Relaxed point defects in Gd3Pt4 (R-3)

Each is one defect in a periodic cell, named by the atoms that it adds and removes. Nearby atoms may have rearranged, and its site needn't be the most stable one. Unless it was free, the lattice is the bulk crystal's, which may come from another functional.

One interstitial H atom (Gd6HPt8, net moment 43.1 μB), relaxed in r2SCAN with the lattice free:
15
Lattice="-0.0175 0.0072 5.713 0.0444 -7.7651 -9.5314 6.7404 3.8515 -9.5372" pbc="T T T"
Gd 5.973 -1.509 -12.051
H 4.598 -1.527 -10.159
Pt 5.706 -0.665 -9.248
Gd 4.196 -3.456 -8.991
Gd 5.039 1.918 -8.182
Pt 2.247 -5.219 -7.921
Pt 3.361 -0.648 -7.279
Pt 6.721 3.826 -6.685
Pt 3.383 -3.267 -6.038
Pt 4.488 1.334 -5.435
Gd 1.745 -5.847 -5.171
Gd 2.502 -0.487 -4.327
Pt 1.069 -3.262 -4.17
Pt 6.714 3.825 -3.859
Gd 0.85 -2.453 -1.402
